Relaxed point defects in Ag2Al (Pnma)

Each is one defect in a periodic cell, named by the atoms that it adds and removes. Nearby atoms may have rearranged, and its site needn't be the most stable one. Unless it was free, the lattice is the bulk crystal's, which may come from another functional.

One interstitial H atom (Ag16Al8H), relaxed in r2SCAN with the lattice free:
25
Lattice="0.0017 8.9699 -0.0029 -5.1372 13.454 0.0044 -0.0138 4.4824 8.7447" pbc="T T T"
Ag -3.418 10.107 0.038
Ag -3.457 14.595 0.14
Al -0.931 5.621 1.398
Al -0.846 10.106 1.388
Ag -4.409 21.291 1.54
Ag -4.412 16.864 1.554
Al -3.347 19.07 2.739
Ag -1.835 7.874 2.833
Ag -1.83 12.329 2.828
Al -3.498 14.585 2.939
H -4.269 19.165 4.248
Ag -1.065 5.614 4.302
Ag -0.871 10.1 4.318
Ag -4.247 16.844 4.469
Ag -4.248 21.296 4.46
Al -1.666 7.874 5.808
Al -1.656 12.329 5.807
Ag -3.337 14.579 5.927
Ag -3.229 19.071 6.062
Ag -0.742 5.618 7.204
Ag -0.701 10.105 7.248
Al -4.24 16.838 7.333
Al -4.24 21.307 7.337
Ag -1.692 12.345 8.671
Ag -1.689 16.836 8.668
